Relaxed structures from a DFT study of gaseous ClO3; name: chlorine trioxide

They can include metastable forms and fragments. An ion may have rearranged or come apart. Learned potentials proposed many of the starting structures.

The neutral form of ClO3 (1 Cl and 3 O atoms, doublet), relaxed in ωB97X-D3(BJ):
4
pbc="F F F"
Cl -0.053 -0.263 -0.007
O -1.058 0.281 0.868
O -0.175 0.162 -1.376
O 1.285 -0.179 0.515

The cation of ClO3 (1 Cl and 3 O atoms, charge +1, singlet), relaxed in ωB97X-D3(BJ):
4
pbc="F F F"
Cl 0 0 0
O -1.111 -0.071 0.833
O -0.168 0.184 -1.368
O 1.279 -0.112 0.535

The anion of ClO3 (1 Cl and 3 O atoms, charge -1, singlet), relaxed in ωB97X-D3(BJ):
4
pbc="F F F"
Cl -0.067 0.389 -0.04
O 0.31 0.057 1.353
O 1.033 -0.054 -0.928
O -1.276 -0.392 -0.386
